Relaxed point defects in MgCO3 (R-3c)

Each is one defect in a periodic cell, named by the atoms that it adds and removes. Nearby atoms may have rearranged, and its site needn't be the most stable one. Unless it was free, the lattice is the bulk crystal's, which may come from another functional.

One interstitial Ni atom (C22Mg22NiO66, charge +2, atomic moments summing to 1.9 μB), loosely relaxed in r2SCAN:
111
Lattice="-2.3182 -1.3384 9.9661 -9.2728 2.6768 -4.9831 2.3182 -9.3689 -4.9831" pbc="T T T"
Mg -7.022 -4.045 -7.544
O -5.253 -3.827 -6.369
O -5.688 -6.717 -6.267
O -2.974 -7.795 -6.238
C -6.981 -6.701 -6.25
C -2.314 -6.688 -6.24
O -7.604 -5.573 -6.237
O -7.982 -2.696 -6.234
Mg -4.622 -5.544 -5.046
Mg -7.141 -1.263 -5.037
Ni -4.637 -2.677 -4.551
O 0.638 -9.135 -3.75
O 0.624 -6.904 -3.766
O -6.266 -5.086 -3.793
C -6.966 -4.024 -3.754
O -5.911 -0.066 -3.787
C -4.643 -8.033 -3.735
O -1.303 -8.023 -3.727
C -0.014 -8.025 -3.749
O -3.985 -6.921 -3.726
O -1.679 -5.114 -3.708
O -3.641 -4.066 -3.736
O -8.231 -4.016 -3.719
C -2.306 -4.016 -3.746
O -6.342 -2.841 -3.74
O -8.658 -1.122 -3.72
O -3.931 -1.128 -3.722
O -8.628 1.11 -3.746
Mg -6.952 -6.698 -2.482
Mg -2.325 -6.71 -2.469
Mg -6.972 1.336 -2.505
Mg -4.633 -2.668 -1.991
O -5.267 -6.505 -1.261
C -9.264 -5.356 -1.257
C -0.004 -5.365 -1.255
O -7.974 -5.348 -1.265
O -0.634 -4.239 -1.253
O -0.998 -1.314 -1.253
O -7.64 -0.207 -1.256
O -9.951 1.562 -1.258
O -2.976 -8.257 -1.243
O -0.652 -6.476 -1.25
C -4.641 -5.388 -1.225
O -3.357 -5.337 -1.245
O -5.324 -4.286 -1.184
O -2.891 -2.473 -1.169
O -7.579 -2.446 -1.249
C -6.985 -1.308 -1.222
O -5.687 -1.264 -1.176
C -2.278 -1.329 -1.214
O -2.965 -0.242 -1.239
Mg -0.014 -8.054 -0.022
Mg -9.257 -8.02 -0.001
Mg -4.643 -8.039 -0.009
Mg -6.997 -4.037 0.021
Mg -2.281 -4.045 0.046
Mg -9.296 0.01 -0.006
Mg -4.634 0.045 0.037
O 0.673 -9.575 1.244
O -6.307 -7.829 1.24
O -1.653 -7.833 1.239
O -8.237 -6.695 1.231
C -6.948 -6.708 1.233
O -3.589 -6.723 1.215
C -2.299 -6.721 1.234
O -6.294 -5.595 1.231
O -8.658 -3.799 1.234
O -3.992 -3.79 1.239
C -9.295 -2.674 1.23
O -5.939 -2.687 1.241
C -4.646 -2.678 1.249
O -8.643 -1.564 1.222
O -6.317 0.224 1.238
O -8.248 1.351 1.24
O -1.66 -5.601 1.252
O -1.303 -2.665 1.253
C -0.019 -2.67 1.256
O -4.014 -1.555 1.251
Mg -4.578 -5.401 2.417
Mg -6.959 -1.288 2.427
Mg -2.29 -9.361 2.522
Mg -0.01 -5.353 2.516
Mg -2.329 -1.326 2.464
C -6.957 -4.024 3.472
O -5.661 -3.988 3.608
O -7.639 -2.92 3.606
O -0.632 -9.149 3.741
O -3.346 -8.033 3.732
O -5.271 -6.899 3.731
O -0.639 -6.917 3.724
O -2.97 -5.133 3.731
C -2.309 -4.025 3.721
O -1.026 -4.031 3.739
O -2.942 -2.898 3.702
O -9.933 -1.099 3.7
O -5.312 -1.122 3.746
C -9.271 0.012 3.72
O -7.983 -0.015 3.734
C -4.656 -0.004 3.736
O -3.369 -0.022 3.732
O -9.903 1.129 3.732
Mg -4.473 -2.558 4.937
Mg -2.299 -6.695 4.956
O -1.312 -5.348 6.22
O -4.051 -4.217 6.182
O -1.675 -2.442 6.224
C -6.959 -1.334 6.227
O -3.59 -1.303 6.247
C -2.297 -1.315 6.238
O -6.317 -0.244 6.268
Mg -2.313 -4 7.462

One interstitial Ni atom (C22Mg22NiO66, charge +4, atomic moments summing to 3.7 μB), loosely relaxed in r2SCAN:
111
Lattice="-2.3182 -1.3384 9.9661 -9.2728 2.6768 -4.9831 2.3182 -9.3689 -4.9831" pbc="T T T"
Mg -7.007 -4.039 -7.52
O -5.248 -3.827 -6.362
O -5.683 -6.717 -6.26
O -2.967 -7.795 -6.229
C -6.973 -6.701 -6.242
C -2.312 -6.688 -6.229
O -7.599 -5.575 -6.23
O -7.979 -2.695 -6.228
Mg -4.62 -5.529 -5.026
Mg -7.122 -1.269 -5.021
Ni -4.636 -2.678 -4.542
O 0.629 -6.905 -3.755
O -6.269 -5.087 -3.786
O -5.912 -0.061 -3.781
O 0.64 -9.132 -3.737
C -4.637 -8.038 -3.728
O -1.297 -8.021 -3.718
C -0.011 -8.023 -3.738
O -3.982 -6.927 -3.72
O -1.677 -5.116 -3.698
O -3.638 -4.064 -3.72
O -8.236 -4.019 -3.708
C -6.969 -4.024 -3.744
C -2.305 -4.016 -3.734
O -6.343 -2.846 -3.73
O -8.664 -1.116 -3.72
O -3.934 -1.125 -3.714
O -8.635 1.112 -3.736
Mg -6.931 -6.687 -2.49
Mg -2.332 -6.696 -2.46
Mg -9.268 -2.674 -2.467
Mg -6.96 1.321 -2.498
Mg -4.628 -2.675 -1.999
O -5.265 -6.507 -1.251
O -7.981 -5.354 -1.256
O -7.637 -0.213 -1.252
O -1.044 -9.383 -1.238
O -2.97 -8.256 -1.232
O -0.645 -6.475 -1.241
C -9.268 -5.358 -1.249
C -4.639 -5.39 -1.213
C 0.002 -5.364 -1.247
O -3.355 -5.342 -1.229
O -5.322 -4.289 -1.172
O -0.631 -4.243 -1.243
O -2.891 -2.469 -1.156
O -7.583 -2.45 -1.239
C -6.982 -1.314 -1.216
O -5.688 -1.275 -1.169
C -2.279 -1.328 -1.204
O -0.998 -1.313 -1.245
O -2.962 -0.239 -1.225
O -9.944 1.563 -1.248
Mg -9.261 -8.029 0.002
Mg -4.639 -8.042 0.001
Mg -0.005 -8.045 -0.002
Mg -6.987 -4.033 0.016
Mg -2.287 -4.044 0.04
Mg -9.283 0.007 -0.001
Mg -4.635 0.039 0.029
O -6.311 -7.828 1.247
O -8.235 -6.694 1.233
C -6.948 -6.708 1.239
O -3.59 -6.719 1.234
C -2.301 -6.717 1.249
O -6.294 -5.598 1.235
O -8.656 -3.8 1.233
C -9.292 -2.677 1.238
O -5.935 -2.686 1.249
O -8.639 -1.569 1.235
O -6.311 0.22 1.248
O -8.242 1.342 1.246
O 0.678 -9.576 1.256
O -1.658 -7.83 1.254
O -1.66 -5.6 1.262
O -3.991 -3.785 1.255
C -4.644 -2.677 1.261
O -1.307 -2.663 1.264
C -0.024 -2.668 1.263
O -4.015 -1.555 1.265
Mg -4.586 -5.394 2.444
Mg -6.953 -1.293 2.449
Mg -2.308 -9.377 2.521
Mg -2.329 -1.325 2.484
C -6.953 -4.022 3.482
O -5.657 -3.981 3.616
O -7.641 -2.921 3.607
O -0.636 -9.148 3.746
O -3.343 -8.032 3.744
O -5.266 -6.902 3.74
O -0.641 -6.922 3.735
O -2.964 -5.129 3.739
C -2.305 -4.022 3.733
O -1.021 -4.03 3.747
O -2.938 -2.899 3.718
O -9.934 -1.094 3.709
C -9.273 0.014 3.726
O -7.986 -0.014 3.74
C -4.649 -0.001 3.747
O -9.902 1.132 3.736
O -5.302 -1.117 3.754
Mg -2.317 -6.687 4.977
Mg -4.489 -2.57 4.957
O -1.306 -5.348 6.229
O -4.045 -4.219 6.192
O -1.668 -2.441 6.232
C -6.959 -1.331 6.234
C -2.291 -1.315 6.246
O -3.581 -1.304 6.253
O -6.318 -0.238 6.272
Mg -2.329 -4.001 7.466

One interstitial Ni atom (C22Mg22NiO66), loosely relaxed in r2SCAN:
111
Lattice="-2.3182 -1.3384 9.9661 -9.2728 2.6768 -4.9831 2.3182 -9.3689 -4.9831" pbc="T T T"
Mg -6.994 -3.999 -7.582
O -5.342 -3.834 -6.587
C -7 -6.708 -6.278
O -5.71 -6.733 -6.312
O -7.631 -5.587 -6.269
O -8.004 -2.679 -6.263
O -2.974 -7.81 -6.226
C -2.322 -6.696 -6.217
Mg -4.729 -5.431 -5.151
Mg -6.947 -1.312 -5.072
Ni -4.413 -3.065 -4.537
O -6.272 -2.935 -3.858
C -4.645 -8.011 -3.752
O -4 -6.893 -3.769
O 0.636 -6.924 -3.78
O -6.326 -5.167 -3.789
C -6.954 -4.046 -3.796
O -8.611 -1.117 -3.758
O -8.621 1.119 -3.752
O 0.639 -9.152 -3.737
O -1.298 -8.034 -3.709
C -0.01 -8.038 -3.742
O -1.56 -5.154 -3.673
O -8.234 -3.995 -3.75
C -9.259 0 -3.74
O -5.91 -0.027 -3.741
C -2.188 -4.042 -3.55
O -3.94 -1.078 -3.601
O -3.444 -4.092 -3.255
Mg -6.956 -6.687 -2.507
Mg -2.341 -6.688 -2.469
Mg -9.267 -2.668 -2.499
Mg -6.953 1.329 -2.526
Mg -4.565 -2.638 -2.133
O -5.282 -6.487 -1.271
O -7.986 -5.332 -1.295
O -7.563 -2.45 -1.3
O -7.62 -0.214 -1.262
O -9.965 1.548 -1.263
O -1.051 -9.378 -1.24
O -2.976 -8.253 -1.241
O -0.666 -6.463 -1.234
C -4.634 -5.38 -1.18
C -0.016 -5.347 -1.246
O -5.278 -4.255 -1.179
O -0.658 -4.226 -1.219
C -6.962 -1.316 -1.241
O -5.669 -1.292 -1.17
C -2.277 -1.305 -1.163
O -0.995 -1.301 -1.228
O -2.947 -0.206 -1.188
O -3.353 -5.407 -1.087
O -2.902 -2.431 -1.079
Mg -9.256 -8.013 -0.01
Mg -4.637 -8.025 0.009
Mg -0.021 -8.027 -0.016
Mg -6.971 -4.027 0.004
Mg -9.296 0.014 -0.015
Mg -2.299 -4.04 0.078
Mg -4.643 0.033 0.053
O -8.666 -3.78 1.111
O 0.641 -9.569 1.23
O -6.315 -7.823 1.241
O -1.68 -7.817 1.244
O -8.236 -6.689 1.158
C -6.949 -6.696 1.189
O -6.278 -5.6 1.154
C -9.282 -2.656 1.177
O -5.937 -2.688 1.246
O -8.631 -1.542 1.172
O -8.252 1.355 1.217
O -3.612 -6.698 1.303
C -2.326 -6.701 1.278
O -1.672 -5.587 1.282
O -3.989 -3.78 1.297
C -4.65 -2.674 1.28
O -1.274 -2.683 1.271
O -4.017 -1.548 1.288
O -6.322 0.239 1.258
Mg -2.318 -9.366 2.499
Mg -4.69 -5.334 2.518
Mg -6.982 -1.343 2.471
Mg -2.342 -1.346 2.494
O -7.735 -2.857 3.533
O -0.641 -9.141 3.719
C -0.002 -8.021 3.701
O -0.654 -6.909 3.693
O -2.978 -5.13 3.746
C -2.325 -4.021 3.742
O -1.035 -4.026 3.732
O -9.925 -1.08 3.726
C -9.268 0.03 3.724
O -7.982 0.022 3.728
C -4.659 -0.006 3.749
O -9.912 1.146 3.72
O -3.353 -8.041 3.758
O -5.286 -6.917 3.755
C -7.11 -4.012 3.756
O -5.709 -4.01 3.772
O -2.961 -2.898 3.751
O -5.305 -1.122 3.763
Mg -2.303 -6.682 4.966
Mg -4.606 -2.67 4.984
O -1.298 -5.325 6.22
O -1.668 -2.432 6.231
O -3.607 -1.331 6.237
C -2.318 -1.319 6.227
O -6.323 -0.192 6.249
O -3.92 -4.239 6.269
C -6.941 -1.321 6.274
Mg -2.281 -3.992 7.489

One interstitial Ni atom (C22Mg22NiO66, charge -2), loosely relaxed in r2SCAN:
111
Lattice="-2.3182 -1.3384 9.9661 -9.2728 2.6768 -4.9831 2.3182 -9.3689 -4.9831" pbc="T T T"
Mg -6.889 -3.997 -7.545
O -5.192 -3.921 -6.621
O -7.609 -5.606 -6.356
O -8.021 -2.654 -6.428
C -6.958 -6.711 -6.299
O -5.674 -6.723 -6.301
O -2.946 -7.834 -6.234
C -2.313 -6.709 -6.221
O -2.958 -5.602 -6.204
Mg -6.978 -1.284 -5.282
Mg -4.766 -5.255 -5.1
Ni -5.437 -2.749 -4.289
O -8.187 -3.974 -3.953
O 0.65 -9.16 -3.792
C 0.017 -8.036 -3.776
O -3.977 -6.946 -3.779
O 0.665 -6.929 -3.806
O -6.298 -5.265 -3.797
O -1.656 -5.139 -3.752
C -6.805 -3.981 -3.84
O -8.584 -1.105 -3.803
C -9.238 0.002 -3.768
O -5.961 0.017 -3.76
O -8.613 1.131 -3.772
C -4.632 -8.049 -3.748
O -1.276 -8.033 -3.744
O -4.075 -1.181 -3.742
C -2.319 -4.03 -3.646
O -3.59 -4.068 -3.488
O -6.437 -3.186 -2.775
Mg -6.913 -6.645 -2.557
Mg -9.074 -2.749 -2.583
Mg -2.336 -6.703 -2.517
Mg -6.945 1.339 -2.51
Mg -4.64 -2.791 -2.039
O -1.011 -9.372 -1.254
O -5.21 -6.563 -1.258
O -0.661 -6.473 -1.318
C -0.021 -5.355 -1.336
O -7.981 -5.332 -1.3
O -0.668 -4.233 -1.254
O -1.012 -1.323 -1.251
O -2.972 -0.249 -1.252
O -9.927 1.538 -1.267
O -2.949 -8.266 -1.244
O -3.272 -5.443 -1.16
C -2.296 -1.342 -1.201
O -7.593 -0.149 -1.247
C -4.564 -5.46 -1.12
O -2.915 -2.47 -1.102
C -6.979 -1.277 -1.105
O -5.681 -1.298 -1.097
O -5.182 -4.359 -0.938
O -7.677 -2.327 -0.943
Mg -4.61 -8.077 0.02
Mg -9.246 -8.018 -0.042
Mg 0.073 -7.98 -0.033
Mg -6.969 -4.023 0.026
Mg -9.289 -0.002 -0.02
Mg -2.267 -4.077 0.081
Mg -4.635 0.016 0.052
O -8.217 -6.713 1.127
O -6.257 -5.639 1.094
O -8.706 -3.777 1.092
O 0.614 -9.599 1.207
O -6.296 -7.852 1.234
O -1.672 -7.842 1.223
C -6.928 -6.722 1.161
C -9.32 -2.656 1.185
O -5.874 -2.703 1.243
O -1.255 -2.683 1.245
O -8.239 1.309 1.226
O -3.595 -6.705 1.289
C -2.306 -6.715 1.264
O -1.637 -5.613 1.265
O -3.923 -3.783 1.337
C -4.595 -2.685 1.293
O -3.966 -1.55 1.286
O -8.696 -1.534 1.27
O -6.305 0.196 1.27
Mg -2.313 -9.381 2.469
Mg -6.957 -1.408 2.479
Mg -2.302 -1.35 2.5
Mg -4.785 -5.277 2.584
O -7.697 -2.9 3.446
O -0.636 -9.151 3.696
O -3.338 -8.053 3.739
C 0.006 -8.026 3.678
O -0.649 -6.918 3.657
O -2.96 -5.134 3.727
C -2.295 -4.031 3.715
O -1.006 -4.041 3.684
O -5.264 -1.125 3.748
O -9.978 -1.035 3.671
O -8 0.001 3.726
C -4.619 -0.013 3.74
C -9.282 0.053 3.688
O -9.898 1.183 3.684
O -5.679 -3.995 3.831
O -2.924 -2.901 3.751
C -7.1 -4.075 3.969
Mg -2.318 -6.678 4.938
Mg -4.675 -2.75 4.952
O -1.344 -5.325 6.167
O -1.691 -2.457 6.205
C -7.001 -1.374 6.228
O -3.635 -1.364 6.215
C -2.343 -1.343 6.201
O -6.299 -0.286 6.241
O -4.01 -4.236 6.285
Mg -2.334 -4.011 7.432

One interstitial Ni atom (C22Mg22NiO66, charge -1, atomic moments summing to 0.8 μB), loosely relaxed in r2SCAN:
111
Lattice="-2.3182 -1.3384 9.9661 -9.2728 2.6768 -4.9831 2.3182 -9.3689 -4.9831" pbc="T T T"
Mg -6.95 -3.983 -7.539
O -5.285 -3.87 -6.523
O -5.715 -6.761 -6.334
C -7.004 -6.72 -6.286
C -2.319 -6.717 -6.273
O -7.616 -5.59 -6.269
O -2.972 -7.835 -6.237
O -8.01 -2.672 -6.249
Mg -4.716 -5.45 -5.23
Mg -6.918 -1.346 -5.036
Ni -4.102 -3.3 -4.436
O -1.705 -5.102 -3.851
C -4.658 -8.02 -3.752
O -4.016 -6.9 -3.794
O 0.642 -6.897 -3.76
O -6.309 -5.165 -3.786
O -8.206 -3.986 -3.761
C -6.916 -4.033 -3.759
O -8.612 -1.121 -3.757
O -8.626 1.115 -3.753
O 0.632 -9.129 -3.734
O -1.299 -7.999 -3.713
C -0.011 -8.007 -3.734
C -2.346 -3.936 -3.723
O -6.23 -2.929 -3.74
C -9.263 -0.005 -3.743
O -5.924 -0.032 -3.723
O -3.964 -1.11 -3.59
O -3.392 -3.991 -2.885
Mg -6.964 -6.689 -2.514
Mg -2.36 -6.581 -2.526
Mg -9.263 -2.675 -2.503
Mg -6.95 1.316 -2.536
Mg -4.612 -2.632 -2.111
O -1.041 -9.357 -1.251
O -2.97 -8.231 -1.262
O -5.318 -6.516 -1.278
O -0.672 -6.459 -1.262
O -7.997 -5.328 -1.29
C -0.023 -5.343 -1.259
O -7.582 -2.444 -1.27
O -7.639 -0.208 -1.252
O -9.981 1.546 -1.261
O -0.676 -4.229 -1.247
C -6.979 -1.309 -1.222
O -5.689 -1.273 -1.156
O -1.01 -1.281 -1.216
O -2.951 -0.16 -1.191
C -4.664 -5.411 -1.138
O -5.304 -4.288 -1.138
C -2.295 -1.27 -1.133
O -3.394 -5.466 -0.984
O -2.94 -2.365 -0.986
Mg -9.264 -8.011 -0.01
Mg -4.634 -8.046 -0.013
Mg -0.007 -8.014 -0.028
Mg -6.981 -4.026 0.02
Mg -2.318 -4.031 0.048
Mg -9.302 0.006 0
Mg -4.646 0.049 0.067
O -6.283 -5.62 1.13
O 0.641 -9.561 1.226
O -6.327 -7.844 1.206
O -1.658 -7.821 1.235
O -8.242 -6.694 1.166
C -6.953 -6.713 1.173
O -8.66 -3.78 1.157
C -9.292 -2.661 1.206
O -5.941 -2.658 1.185
O -8.64 -1.547 1.216
O -8.268 1.352 1.215
O -3.598 -6.727 1.308
C -2.315 -6.71 1.267
O -1.667 -5.592 1.262
O -3.989 -3.754 1.256
C -4.657 -2.654 1.259
O -1.277 -2.688 1.268
O -4.032 -1.522 1.315
O -6.337 0.233 1.272
Mg -2.32 -9.373 2.479
Mg -4.668 -5.335 2.472
Mg -6.977 -1.415 2.528
Mg -2.349 -1.334 2.484
O -5.614 -3.929 3.515
O -5.293 -6.956 3.622
O -0.649 -9.137 3.719
O -3.35 -8.056 3.727
C -0.014 -8.015 3.707
O -0.667 -6.905 3.707
O -2.951 -5.123 3.689
C -2.303 -4.016 3.715
O -1.01 -4.027 3.732
O -7.67 -2.908 3.702
O -2.927 -2.888 3.722
O -9.94 -1.106 3.727
C -9.285 0.004 3.721
O -7.997 -0.004 3.728
C -4.651 0.018 3.739
O -9.925 1.125 3.711
O -5.295 -1.098 3.77
C -6.959 -4.067 3.857
Mg -4.594 -2.713 4.936
Mg -2.376 -6.661 4.97
O -1.306 -5.332 6.22
O -3.911 -4.16 6.25
O -1.668 -2.422 6.229
O -3.608 -1.315 6.21
C -2.322 -1.312 6.216
O -6.324 -0.223 6.229
C -6.951 -1.351 6.276
Mg -2.338 -3.991 7.473

One interstitial Ni atom (C22Mg22NiO66, charge +1, atomic moments summing to 1 μB), loosely relaxed in r2SCAN:
111
Lattice="-2.3182 -1.3384 9.9661 -9.2728 2.6768 -4.9831 2.3182 -9.3689 -4.9831" pbc="T T T"
Mg -6.99 -4.012 -7.529
C -6.98 -6.697 -6.25
O -5.687 -6.715 -6.266
O -5.307 -3.77 -6.344
O -2.977 -7.789 -6.226
C -2.32 -6.68 -6.214
O -7.609 -5.574 -6.239
O -7.988 -2.684 -6.24
Mg -7.033 -1.283 -5.066
Mg -4.652 -5.528 -5.024
Ni -4.549 -2.912 -4.57
O 0.641 -6.917 -3.755
O -6.296 -5.117 -3.769
C -6.975 -4.029 -3.756
O -6.338 -2.877 -3.776
O -3.969 -1.155 -3.753
O -5.918 -0.048 -3.78
O 0.643 -9.147 -3.745
C -4.64 -8.031 -3.735
O -1.292 -8.029 -3.723
C -0.003 -8.032 -3.741
O -3.986 -6.919 -3.714
O -1.588 -5.162 -3.679
O -8.247 -4.022 -3.722
O -8.631 -1.119 -3.749
C -9.27 0.003 -3.735
O -8.618 1.116 -3.745
C -2.244 -4.069 -3.631
O -3.541 -4.151 -3.472
Mg -6.955 -6.689 -2.479
Mg -2.318 -6.707 -2.452
Mg -6.958 1.332 -2.513
Mg -4.596 -2.683 -2.09
O -7.981 -5.344 -1.261
O -7.568 -2.45 -1.277
O -7.618 -0.213 -1.266
O -9.944 1.56 -1.257
O -1.042 -9.378 -1.245
O -2.973 -8.256 -1.236
O -5.279 -6.499 -1.239
O -0.651 -6.471 -1.228
C -4.631 -5.392 -1.182
C -0.006 -5.356 -1.241
O -5.293 -4.277 -1.167
O -0.645 -4.236 -1.232
C -6.963 -1.317 -1.246
O -5.667 -1.285 -1.201
C -2.279 -1.327 -1.201
O -0.999 -1.312 -1.24
O -2.963 -0.237 -1.242
O -3.348 -5.383 -1.145
O -2.897 -2.463 -1.134
Mg -9.255 -8.015 0.004
Mg -4.637 -8.04 0.011
Mg -0.021 -8.042 -0.009
Mg -6.981 -4.028 0.018
Mg -9.292 0.009 -0.019
Mg -4.627 0.034 0.029
Mg -2.287 -4.044 0.07
O 0.656 -9.577 1.244
O -1.678 -7.83 1.248
O -8.237 -6.692 1.235
C -6.949 -6.698 1.247
O -6.301 -5.584 1.247
O -8.663 -3.793 1.171
C -9.287 -2.665 1.196
O -5.927 -2.675 1.224
O -8.636 -1.554 1.167
O -6.311 0.227 1.229
O -8.245 1.348 1.236
O -6.304 -7.817 1.258
O -3.611 -6.713 1.281
C -2.322 -6.714 1.269
O -1.674 -5.599 1.279
O -3.985 -3.781 1.278
C -4.639 -2.669 1.258
O -1.284 -2.673 1.265
O -4.002 -1.547 1.259
Mg -6.964 -1.285 2.414
Mg -2.305 -9.37 2.513
Mg -4.639 -5.347 2.486
Mg -0.003 -5.347 2.5
Mg -2.327 -1.334 2.48
O -7.722 -2.814 3.46
C -7.046 -3.902 3.619
O -0.641 -9.145 3.74
O -3.353 -8.027 3.748
C 0.002 -8.027 3.724
O -0.646 -6.913 3.713
C -2.317 -4.019 3.738
O -1.031 -4.027 3.731
O -5.7 -3.918 3.696
O -2.947 -2.892 3.735
O -9.931 -1.082 3.71
O -5.301 -1.117 3.737
C -9.273 0.028 3.723
O -7.985 0.015 3.728
C -4.65 -0.004 3.739
O -9.911 1.145 3.736
O -5.278 -6.89 3.781
O -2.981 -5.123 3.752
Mg -2.292 -6.69 4.972
Mg -4.548 -2.617 4.956
O -1.304 -5.335 6.223
O -4.001 -4.256 6.243
O -1.668 -2.443 6.228
C -6.958 -1.36 6.215
O -3.598 -1.324 6.24
C -2.306 -1.324 6.234
O -6.31 -0.26 6.255
Mg -2.302 -4.003 7.475
